Relaxed point defects in VFeB6 (P63/mmc)

Each is one defect in a periodic cell, named by the atoms that it adds and removes. Nearby atoms may have rearranged, and its site needn't be the most stable one. Unless it was free, the lattice is the bulk crystal's, which may come from another functional.

Cu in place of one V atom (B96CuFe16V15, net moment 0.4 μB), relaxed in r2SCAN:
128
Lattice="0 8.9097 5.7988 0 -17.8195 0 10.2697 -8.9097 -11.5976" pbc="T T T"
B 8.568 -23.748 -8.741
B 9.428 -22.264 -8.704
B 8.561 -20.783 -8.684
B 9.416 -19.293 -8.693
B 8.549 -17.812 -8.682
B 9.415 -16.337 -8.675
B 8.562 -14.847 -8.706
B 9.431 -13.368 -8.705
B 8.557 -11.887 -8.713
B 9.396 -10.402 -8.688
B 8.534 -8.922 -8.707
B 9.42 -7.408 -8.693
Fe 7.704 -7.36 -7.27
Fe 7.704 -16.27 -7.226
V 7.71 -13.379 -7.247
V 7.71 -4.47 -7.249
B 6.834 -20.801 -5.803
B 5.985 -19.305 -5.782
B 6.856 -17.823 -5.754
B 8.535 -17.832 -5.788
B 5.991 -16.338 -5.8
B 9.42 -16.318 -5.802
B 6.847 -14.844 -5.775
B 8.568 -14.839 -5.755
B 5.981 -13.362 -5.797
B 9.428 -13.355 -5.792
B 6.847 -11.88 -5.815
B 8.561 -11.873 -5.811
B 6.005 -10.387 -5.793
B 9.416 -10.383 -5.802
B 6.871 -8.905 -5.806
B 8.55 -8.902 -5.814
B 5.998 -7.427 -5.812
B 9.415 -7.427 -5.82
B 6.845 -5.937 -5.798
B 8.562 -5.938 -5.789
B 5.972 -4.462 -5.806
B 9.431 -4.458 -5.791
B 8.557 -2.977 -5.783
B 9.395 -1.492 -5.807
V 5.119 -17.807 -4.348
Fe 5.134 -14.911 -4.348
V 7.713 -13.338 -4.348
Fe 7.711 -10.442 -4.349
V 5.156 -8.898 -4.348
Fe 5.139 -6.001 -4.348
V 7.692 -4.442 -4.348
Fe 7.631 -1.606 -4.349
B 3.402 -17.815 -2.891
B 4.275 -16.337 -2.885
B 5.991 -16.338 -2.897
B 3.429 -14.847 -2.898
B 6.847 -14.843 -2.922
B 4.302 -13.372 -2.891
B 5.981 -13.362 -2.9
B 3.439 -11.891 -2.893
B 6.847 -11.88 -2.882
B 4.289 -10.395 -2.915
B 6.005 -10.387 -2.904
B 3.418 -8.913 -2.942
B 6.871 -8.905 -2.891
B 4.283 -7.428 -2.897
B 5.998 -7.427 -2.885
B 3.427 -5.934 -2.922
B 6.845 -5.937 -2.898
B 4.292 -4.452 -2.9
B 5.972 -4.462 -2.891
B 3.426 -2.97 -2.882
B 6.834 -2.982 -2.894
B 4.269 -1.478 -2.904
B 5.985 -1.485 -2.915
B 6.856 -0.003 -2.943
Fe 2.57 -7.361 -1.471
V 2.564 -4.47 -1.45
Fe 2.57 -16.271 -1.427
V 2.564 -13.379 -1.448
Fe 5.137 -11.817 -1.449
V 5.137 -8.924 -1.449
Fe 5.137 -2.907 -1.449
V 5.137 -0.014 -1.449
B 0.853 -16.318 -0.003
B 1.706 -14.839 0.045
B 0.845 -13.354 0.007
B 4.292 -13.362 0.002
B 1.712 -11.873 -0.013
B 3.426 -11.88 -0.016
B 0.858 -10.383 -0.004
B 4.269 -10.388 0.006
B 1.724 -8.903 -0.015
B 3.402 -8.905 -0.008
B 0.859 -7.427 -0.022
B 4.276 -7.427 -0.013
B 1.711 -5.938 0.009
B 3.429 -5.938 0
B 0.843 -4.458 0.008
B 4.302 -4.463 -0.007
B 1.716 -2.977 0.017
B 3.439 -2.982 -0.005
B 0.877 -1.492 -0.007
B 4.289 -1.485 0.017
B 1.739 -0.012 0.011
B 3.418 -0.003 0.044
B 4.283 1.481 -0.001
B 3.427 2.976 0.024
Fe 0.002 -14.787 1.45
V 2.561 -13.338 1.45
Fe 2.563 -10.442 1.45
V 0.002 -8.895 1.45
Fe 0.002 -6.007 1.451
V 2.583 -4.443 1.45
Fe 2.643 -1.605 1.451
Cu 0 0.001 1.451
B 0.858 -10.383 2.905
B 1.724 -8.903 2.916
B 0.859 -7.427 2.922
B 1.711 -5.938 2.891
B 0.843 -4.458 2.893
B 1.716 -2.977 2.884
B 0.878 -1.492 2.909
B 1.739 -0.011 2.889
B 0.854 1.501 2.903
B 1.706 2.981 2.857
B 0.845 4.465 2.894
B 1.712 5.947 2.913
V 0.001 -0.005 4.29
Fe 0.002 5.984 4.333
V 0.001 -8.915 4.409
Fe 0.002 -2.925 4.366

Cu in place of one Fe atom (B96CuFe15V16, net moment 3.4 μB), relaxed in r2SCAN:
128
Lattice="0 8.9097 5.7988 0 -17.8195 0 10.2697 -8.9097 -11.5976" pbc="T T T"
B 9.427 -22.269 -8.662
B 8.558 -20.795 -8.687
B 9.41 -19.301 -8.71
B 8.539 -17.822 -8.706
B 9.41 -16.342 -8.689
B 8.557 -14.846 -8.71
B 9.429 -13.365 -8.695
B 8.561 -11.883 -8.693
B 9.412 -10.394 -8.705
B 8.55 -8.908 -8.694
B 8.57 -5.945 -8.667
B 9.406 -7.42 -8.645
Fe 7.672 -16.287 -7.288
V 7.692 -13.37 -7.255
Fe 7.672 -7.378 -7.209
V 7.692 -4.46 -7.242
B 9.406 -16.33 -5.852
B 6.842 -20.792 -5.807
B 5.998 -19.298 -5.79
B 6.869 -17.818 -5.808
B 8.55 -17.818 -5.803
B 6 -16.338 -5.812
B 8.57 -14.855 -5.83
B 6.849 -14.844 -5.795
B 5.974 -13.363 -5.8
B 9.427 -13.359 -5.835
B 6.84 -11.882 -5.809
B 8.558 -11.885 -5.81
B 5.987 -10.391 -5.785
B 9.41 -10.392 -5.787
B 6.855 -8.912 -5.787
B 8.539 -8.913 -5.791
B 5.985 -7.43 -5.797
B 9.41 -7.432 -5.808
B 6.839 -5.935 -5.779
B 8.557 -5.936 -5.787
B 5.974 -4.454 -5.797
B 9.429 -4.456 -5.802
B 8.561 -2.973 -5.804
B 9.412 -1.484 -5.792
V 5.152 -17.81 -4.349
Fe 5.15 -14.911 -4.349
V 7.689 -13.345 -4.349
Fe 7.701 -10.467 -4.349
V 5.118 -8.9 -4.349
Fe 5.12 -6.001 -4.349
V 7.702 -4.439 -4.349
Fe 7.704 -1.541 -4.349
B 3.415 -17.822 -2.911
B 4.285 -16.34 -2.901
B 6 -16.338 -2.886
B 3.431 -14.844 -2.919
B 6.849 -14.844 -2.903
B 4.296 -13.363 -2.901
B 5.974 -13.363 -2.898
B 3.427 -11.882 -2.891
B 6.84 -11.882 -2.889
B 4.271 -10.389 -2.908
B 5.987 -10.391 -2.913
B 3.4 -8.908 -2.89
B 6.855 -8.912 -2.911
B 4.27 -7.428 -2.886
B 5.985 -7.43 -2.901
B 3.421 -5.934 -2.903
B 6.839 -5.935 -2.919
B 4.295 -4.453 -2.898
B 5.974 -4.454 -2.901
B 3.429 -2.972 -2.889
B 6.842 -2.973 -2.891
B 4.283 -1.481 -2.913
B 5.998 -1.479 -2.908
B 6.869 0.001 -2.89
Fe 2.597 -16.287 -1.489
V 2.578 -13.37 -1.457
Fe 5.135 -11.815 -1.45
V 5.135 -8.92 -1.45
Fe 2.597 -7.378 -1.41
V 2.578 -4.46 -1.443
Fe 5.135 -2.906 -1.45
V 5.135 -0.01 -1.45
B 0.863 -16.33 -0.053
B 1.7 -14.855 -0.031
B 3.421 -14.844 0.003
B 0.843 -13.359 -0.036
B 4.295 -13.363 -0.002
B 1.712 -11.885 -0.011
B 3.429 -11.882 -0.01
B 0.86 -10.392 0.012
B 4.283 -10.391 0.014
B 1.731 -8.913 0.007
B 3.415 -8.912 0.012
B 0.86 -7.432 -0.009
B 4.285 -7.43 0.002
B 1.712 -5.936 0.012
B 3.431 -5.935 0.02
B 0.84 -4.456 -0.003
B 4.296 -4.454 0.002
B 1.708 -2.973 -0.005
B 3.427 -2.973 -0.008
B 0.858 -1.484 0.007
B 4.271 -1.479 0.008
B 1.72 0.001 -0.004
B 3.4 0.001 -0.009
B 4.27 1.482 -0.013
Cu 0 -14.878 1.45
V 2.58 -13.345 1.45
Fe 2.569 -10.467 1.45
V 0 -8.902 1.45
Fe 0 -5.999 1.45
V 2.567 -4.439 1.45
Fe 2.565 -1.541 1.45
V 0 -0.013 1.45
B 0.86 -10.392 2.887
B 1.731 -8.913 2.892
B 0.86 -7.432 2.908
B 1.712 -5.936 2.887
B 0.84 -4.456 2.903
B 1.708 -2.973 2.904
B 0.858 -1.484 2.893
B 1.72 0.001 2.904
B 1.7 2.965 2.93
B 0.843 4.46 2.935
B 1.712 5.935 2.911
B 0.863 1.489 2.953
V 0 -8.933 4.342
Fe 0 6.008 4.344
Fe 0 -2.901 4.354
V 0 -0.024 4.356

Cu in place of one B atom (B95CuFe16V16, net moment 2.3 μB), relaxed in r2SCAN:
128
Lattice="0 8.9097 5.7988 0 -17.8195 0 10.2697 -8.9097 -11.5976" pbc="T T T"
Fe 10.252 -23.821 -10.181
B 8.559 -23.765 -8.726
B 9.425 -22.284 -8.707
B 8.562 -20.802 -8.694
B 9.405 -19.308 -8.695
B 8.538 -17.825 -8.705
B 9.408 -16.349 -8.692
B 8.557 -14.858 -8.718
B 9.427 -13.374 -8.706
B 8.56 -11.889 -8.7
B 9.409 -10.396 -8.733
B 8.551 -8.922 -8.723
B 9.409 -7.442 -8.724
V 10.22 -17.833 -7.281
Fe 7.689 -16.286 -7.254
V 7.697 -13.381 -7.26
Fe 7.708 -7.376 -7.264
V 7.701 -4.476 -7.26
B 6.844 -20.802 -5.822
B 5.992 -19.311 -5.799
B 6.855 -17.828 -5.804
B 8.535 -17.826 -5.801
B 9.394 -16.367 -5.805
B 5.99 -16.348 -5.81
B 6.841 -14.854 -5.8
B 8.56 -14.853 -5.803
B 5.972 -13.375 -5.81
B 9.423 -13.368 -5.823
B 6.833 -11.889 -5.818
B 8.553 -11.89 -5.829
B 5.976 -10.397 -5.792
B 9.41 -10.4 -5.791
B 6.853 -8.921 -5.804
B 8.541 -8.919 -5.802
B 5.989 -7.438 -5.823
B 9.412 -7.442 -5.81
B 6.842 -5.945 -5.802
B 8.562 -5.947 -5.795
B 5.976 -4.461 -5.816
B 9.427 -4.466 -5.803
B 8.563 -2.984 -5.815
B 9.384 -1.466 -5.815
V 5.132 -17.815 -4.352
Fe 5.133 -14.925 -4.362
V 7.7 -13.36 -4.361
Fe 7.706 -10.468 -4.359
V 5.102 -8.895 -4.361
Fe 5.142 -6.005 -4.369
V 7.697 -4.452 -4.359
Fe 7.685 -1.556 -4.36
B 3.405 -17.826 -2.908
B 4.279 -16.343 -2.912
B 5.997 -16.347 -2.905
B 6.843 -14.853 -2.92
B 3.431 -14.847 -2.925
B 4.297 -13.366 -2.918
B 5.977 -13.371 -2.908
B 3.427 -11.886 -2.925
B 6.845 -11.89 -2.899
B 4.28 -10.402 -2.933
B 5.992 -10.396 -2.931
B 6.854 -8.916 -2.931
B 5.988 -7.436 -2.902
B 3.423 -5.946 -2.861
B 6.838 -5.944 -2.92
B 4.289 -4.463 -2.911
B 5.97 -4.464 -2.907
B 3.413 -2.983 -2.896
B 6.838 -2.984 -2.899
B 4.278 -1.492 -2.933
B 5.994 -1.492 -2.921
B 6.867 -0.011 -2.906
B 3.399 -8.934 -2.83
B 4.274 -7.426 -2.823
Fe 2.595 -16.256 -1.524
V 2.572 -13.366 -1.471
Fe 5.133 -11.82 -1.463
V 5.14 -8.937 -1.457
V 2.559 -4.471 -1.452
Fe 5.126 -2.914 -1.456
V 5.138 -0.023 -1.463
Fe 2.549 -7.378 -1.374
B 0.82 -16.308 -0.184
B 1.71 -14.867 -0.079
B 3.441 -14.843 -0.08
B 3.414 -0.025 -0.099
B 4.262 1.475 -0.105
B 0.834 -13.381 -0.02
B 4.295 -13.363 -0.005
B 1.706 -11.897 -0.018
B 3.419 -11.89 -0.008
B 0.853 -10.405 0.009
B 4.275 -10.402 0.011
B 1.724 -8.925 0.012
B 3.405 -8.924 0.005
B 0.857 -7.44 0.003
B 4.272 -7.44 -0.006
B 1.703 -5.938 0.018
B 3.422 -5.943 0.01
B 0.837 -4.451 0.005
B 4.293 -4.466 -0.01
B 1.721 -2.964 -0.021
B 3.428 -2.99 -0.012
B 4.242 -1.479 -0.013
B 0.807 -1.551 0.137
Cu 2.464 1.259 1.275
V 2.558 -13.38 1.441
V 0.011 -8.91 1.439
Fe 0.006 -6.019 1.45
V 2.57 -4.456 1.44
Fe 2.586 -1.576 1.4
V -0.001 -0.008 1.435
Fe 2.547 -10.468 1.463
B 0.858 -1.501 2.824
B 0.859 -7.436 2.944
B 1.711 -5.942 2.868
B 0.84 -4.459 2.884
B 1.712 -2.979 2.889
B 1.733 -0.022 2.917
B 0.856 1.477 2.931
B 1.693 2.965 2.941
B 0.831 4.445 2.892
B 1.697 5.92 2.906
B 0.864 -10.391 2.952
B 1.728 -8.928 2.962
Fe 0.001 -2.909 4.335
V 0.003 -0.025 4.338
Fe -0.001 6 4.367
